Relaxed structures from a DFT study of an interstitial O2 molecule in amorphous In-Ga oxide (In:Ga = 1:2)

They can include metastable forms and reference structures, such as a clean host or a free molecule. Learned potentials proposed many of the starting structures, and made any amorphous part.

A periodic cell (Ga48In24O110, charge -2), relaxed in HSE06:
182
Lattice="13.0972 0 0 0 13.0972 0 0 0 13.0972" pbc="T T T"
O 10.591 9.364 0.042
O 0.675 6.214 0.15
Ga 10.276 11.187 0.265
O 8.365 10.903 0.408
Ga 13.03 1.987 0.54
O 3.199 8.827 0.482
O 11.22 12.772 0.594
O 0.676 10.68 0.656
In 4.525 0.31 0.895
Ga 2.627 3.593 0.97
Ga 8.371 6.091 1.014
O 5.642 11.556 1
O 3.439 5.409 1.05
O 6.666 5.642 1.142
O 6.317 1.507 1.25
O 12.734 8.311 1.254
O 0.701 0.671 1.516
Ga 11.053 4.224 1.492
O 3.201 1.884 1.574
O 11.536 2.461 1.592
O 8.92 7.841 1.594
O 9.29 4.653 1.791
In 10.065 1.007 1.861
Ga 13.078 6.605 1.94
Ga 7.088 10.861 1.891
In 1.731 9.217 2.018
In 12.818 11.932 2.046
In 10.866 8.774 2.209
O 10.914 10.87 2.263
O 12.524 4.874 2.418
O 6.681 9.144 2.424
O 3.3 12.469 2.408
Ga 2.117 0.814 2.7
O 1.611 7.116 2.695
O 2.01 4.159 2.789
Ga 2.908 5.785 2.821
Ga 6.8 2.047 2.894
O 11.487 7.061 3.143
O 8.581 1.643 3.191
O 3.481 9.526 3.184
O 8.15 11.825 3.216
Ga 8.082 8.267 3.296
O 6.688 3.777 3.418
O 0.653 10.394 3.357
Ga 8.336 4.629 3.455
O 10.886 0.095 3.581
O 4.399 6.346 3.749
O 8.239 6.408 3.72
Ga 3.861 11.247 3.659
In 5.059 8.397 3.83
Ga 9.984 11.458 3.826
O 9.519 9.378 3.914
O 0.444 12.921 3.886
O 5.91 0.827 3.979
Ga 0.265 4.417 4.024
O 5.606 11.056 4.067
O 2.616 1.232 4.42
O 0.376 2.64 4.514
O 9.569 3.93 4.548
Ga 6.828 12.288 4.479
Ga 12.368 1.102 4.671
O 4.089 3.177 4.813
O 6.942 8.112 4.833
Ga 1.064 11.444 4.818
Ga 4.381 1.376 4.867
Ga 9.2 2.14 4.871
In 5.328 4.788 4.881
Ga 11.19 6.751 4.925
Ga 2.209 3.007 5.147
O 1.7 4.861 5.224
O 2.88 11.576 5.221
O 11.996 5.115 5.285
O 10.949 2.084 5.41
O 11.889 8.344 5.583
O 10.528 11.346 5.65
Ga 7.908 6.632 5.675
O 7.134 4.987 5.865
O 9.662 7.128 5.928
O 4.757 8.718 5.928
O 1.996 8.087 6.136
In 9.953 9.292 6.131
O 7.964 2.048 6.182
Ga 10.945 3.83 6.161
O 7.305 12.593 6.179
Ga 0.354 8.856 6.285
O 0.412 10.686 6.327
O 12.813 0.42 6.417
O 4.635 0.454 6.439
O 7.969 10.098 6.413
Ga 6.473 9.011 6.524
O 4.391 5.375 6.653
In 2.47 6.122 6.75
Ga 3.527 12.15 6.933
Ga 11.329 12.439 6.94
Ga 6.455 1.017 6.964
O 2.302 2.414 6.998
O 5.8 2.765 7.081
Ga 7.59 3.641 7.228
O 9.466 4.296 7.213
Ga 3.408 9.014 7.166
O 7.141 7.431 7.308
Ga 1.091 1.114 7.526
O 4.428 10.699 7.54
O 10.345 0.705 7.716
Ga 7.48 11.405 7.705
O 11.98 3.262 7.763
O 1.996 12.651 7.824
In 4.07 2.981 8.148
O 13.007 8.823 8.124
O 10.001 9.118 8.245
O 1.485 5.091 8.305
In 5.529 6.185 8.297
O 3.653 7.444 8.269
O 11.527 5.81 8.399
O 2.344 9.763 8.544
O 6.56 9.914 8.523
O 11.867 11.597 8.484
O 6.603 13.041 8.515
In 0.743 11.021 8.571
Ga 11.49 1.738 8.746
Ga 12.859 4.613 8.725
O 7.283 4.95 8.661
Ga 9.717 5.299 8.694
O 0.521 7.658 8.762
O 7.892 2.535 8.901
O 8.777 11.72 9.046
O 0.19 1.388 9.145
In 8.089 8.351 9.094
In 8.733 0.728 9.176
O 4.311 4.729 9.277
In 11.441 7.718 9.26
Ga 4.935 10.558 9.423
O 4.045 12.277 9.645
O 4.772 1.831 9.738
O 9.493 6.872 9.65
Ga 2.587 4.926 9.845
In 10.475 10.656 9.751
O 6.477 7.269 9.868
In 2.324 8.166 9.86
Ga 7.695 3.889 10.124
Ga 5.61 0.175 10.237
O 10.431 1.418 10.238
O 2.388 3.133 10.156
O 9.526 4.388 10.361
O 13.011 4.006 10.519
O 11.806 9.329 10.538
O 4.254 9.196 10.62
O 1.169 11.501 10.619
Ga 0.792 2.212 10.773
O 8.695 9.553 10.806
Ga 2.695 12.517 10.836
O 2.053 6.303 10.865
O 5.919 11.335 10.948
O 7.48 0.427 10.971
O 11.827 6.597 11.245
Ga 5.521 7.885 11.217
Ga 3.758 2.212 11.257
In 7.923 11.455 11.3
O 2.225 1.066 11.444
Ga 10.182 5.709 11.494
O 10.094 11.947 11.547
O 6.888 3.656 11.749
O 1.318 8.779 11.665
Ga 10.731 0.704 11.932
O 4.571 6.535 11.928
O 5.018 0.868 12.045
O 12.492 1.474 11.959
Ga 12.972 5.008 12.108
Ga 1.563 10.532 12.194
In 12.406 8.389 12.278
O 8.885 6.596 12.415
O 3.161 11.516 12.386
In 7.235 1.756 12.53
O 6.394 8.865 12.508
O 3.917 3.484 12.571
In 8.52 8.697 12.72
In 4.743 10.193 12.741
O 11.242 4.726 12.837
In 2.669 6.941 12.81
In 5.377 4.91 12.907
O 9.275 1.369 13.039
O 0.975 3.42 13.079

A periodic cell (Ga48In24O108), relaxed in r2SCAN:
180
Lattice="13.0972 0 0 0 13.0972 0 0 0 13.0972" pbc="T T T"
O 10.587 9.371 0.007
O 0.758 6.106 0.176
O 3.122 8.986 0.319
Ga 10.257 11.179 0.305
O 8.349 10.857 0.443
Ga 13.045 1.938 0.516
O 0.724 10.583 0.622
O 11.217 12.763 0.602
In 4.478 0.295 0.89
Ga 2.614 3.567 0.907
Ga 8.396 6.056 0.938
O 3.483 5.401 0.982
O 5.719 11.617 0.981
O 6.663 5.734 1.109
O 12.702 8.225 1.205
O 6.265 1.536 1.27
Ga 11.065 4.21 1.384
O 0.708 0.628 1.509
O 3.175 1.876 1.587
O 11.552 2.456 1.551
O 9.018 7.773 1.61
O 9.294 4.617 1.732
In 10.065 1.006 1.876
Ga 0.036 6.58 1.94
Ga 7.04 10.871 2.02
In 12.854 11.885 2.014
In 1.756 9.203 2.062
In 10.927 8.726 2.251
O 10.945 10.833 2.253
O 12.438 4.918 2.413
O 6.749 9.076 2.393
O 3.273 12.429 2.409
O 1.692 7.127 2.623
Ga 2.103 0.782 2.73
O 1.96 4.186 2.697
Ga 2.949 5.761 2.746
Ga 6.783 2.072 2.899
O 3.57 9.512 3.121
O 8.554 1.598 3.221
O 8.245 11.84 3.233
Ga 8.158 8.218 3.297
O 6.72 3.814 3.404
Ga 8.406 4.613 3.417
O 11.777 7.234 3.404
O 0.614 10.319 3.391
O 10.952 0.077 3.565
O 4.457 6.315 3.638
Ga 3.93 11.233 3.635
In 5.14 8.325 3.742
O 8.295 6.375 3.754
O 5.746 11.166 3.79
Ga 10.048 11.437 3.828
O 0.513 12.862 3.891
Ga 0.252 4.373 3.955
O 9.58 9.345 3.952
O 5.926 0.904 4.074
O 2.649 1.214 4.444
O 0.368 2.585 4.432
Ga 6.906 12.383 4.439
O 9.594 3.888 4.543
Ga 12.366 1.042 4.633
In 5.386 4.787 4.845
O 6.992 8.091 4.84
Ga 1.087 11.364 4.833
Ga 9.194 2.106 4.89
Ga 4.385 1.381 4.981
O 4.074 3.202 4.975
Ga 11.331 6.743 5.102
Ga 2.167 2.946 5.152
O 1.708 4.796 5.166
O 2.935 11.513 5.213
O 12.049 5.047 5.306
O 10.948 2.017 5.428
O 10.619 11.324 5.642
Ga 7.973 6.599 5.686
O 4.859 9.095 5.781
O 7.155 4.981 5.936
O 9.713 7.122 5.966
O 2.078 7.999 5.998
Ga 10.951 3.78 6.126
O 11.978 8.173 6.149
O 7.987 2.048 6.236
In 10.015 9.289 6.16
O 7.266 12.591 6.174
O 12.814 0.368 6.387
O 4.563 5.895 6.417
O 0.575 10.593 6.421
O 4.572 0.361 6.545
Ga 0.511 8.767 6.539
Ga 6.569 9.052 6.479
O 8.074 10.114 6.498
In 2.534 5.999 6.653
Ga 3.496 8.832 6.92
Ga 6.464 1.033 6.971
O 2.209 2.393 7.01
Ga 3.382 12.076 6.976
Ga 11.314 12.46 6.958
O 5.772 2.756 7.081
O 9.508 4.327 7.205
Ga 7.622 3.648 7.276
O 7.222 7.493 7.316
Ga 0.993 1.109 7.557
Ga 7.456 11.446 7.706
O 10.327 0.7 7.758
O 11.964 3.243 7.766
O 3.394 10.407 7.901
O 1.914 12.664 7.915
In 4.006 2.794 8.159
In 5.611 6.184 8.236
O 6.191 10.12 8.228
O 1.449 5.212 8.252
O 11.67 5.895 8.33
O 3.535 7.527 8.254
O 10.084 9.123 8.272
O 0.635 8.733 8.466
O 11.868 11.574 8.478
O 6.636 13.093 8.525
In 0.74 10.979 8.61
Ga 12.883 4.572 8.681
O 7.318 4.996 8.704
Ga 9.857 5.33 8.658
Ga 11.441 1.76 8.812
O 7.913 2.571 8.923
O 4.216 4.745 8.945
In 11.637 7.823 9.125
In 8.195 8.278 9.107
O 8.723 11.687 9.078
In 8.703 0.724 9.202
O 0.134 1.375 9.189
Ga 4.807 10.524 9.428
O 4.091 12.29 9.572
O 9.652 6.887 9.654
O 4.836 1.833 9.77
Ga 2.589 4.895 9.758
O 6.419 7.41 9.778
In 2.243 8.118 9.801
In 10.452 10.685 9.779
O 2.422 3.093 10.062
Ga 5.639 0.163 10.24
Ga 7.786 3.925 10.156
O 10.372 1.445 10.287
O 9.627 4.412 10.316
O 13.034 4.001 10.473
O 11.901 9.405 10.457
O 1.478 11.149 10.549
O 4.107 9.176 10.575
Ga 0.791 2.218 10.802
O 1.982 6.239 10.781
O 8.667 9.524 10.791
Ga 2.734 12.463 10.828
O 5.904 11.247 10.931
O 7.461 0.401 11.001
O 11.941 6.655 11.162
Ga 5.452 7.899 11.18
Ga 3.763 2.167 11.256
O 2.221 1.016 11.382
Ga 10.238 5.812 11.407
In 7.913 11.441 11.354
O 1.313 8.62 11.624
O 10.071 11.94 11.563
O 6.936 3.691 11.766
O 4.516 6.498 11.812
O 12.485 1.42 11.943
Ga 10.713 0.695 11.959
O 5.019 0.839 12.042
Ga 12.997 5.091 12.009
O 8.889 6.617 12.348
In 12.373 8.484 12.254
Ga 1.867 10.282 12.318
O 3.253 11.594 12.429
O 3.919 3.466 12.529
O 6.356 8.809 12.495
In 7.212 1.763 12.552
In 2.639 6.938 12.745
In 4.87 10.278 12.729
O 11.269 4.804 12.766
In 8.5 8.703 12.763
In 5.376 4.919 12.898
O 1.013 3.322 12.964
O 9.252 1.362 13.062
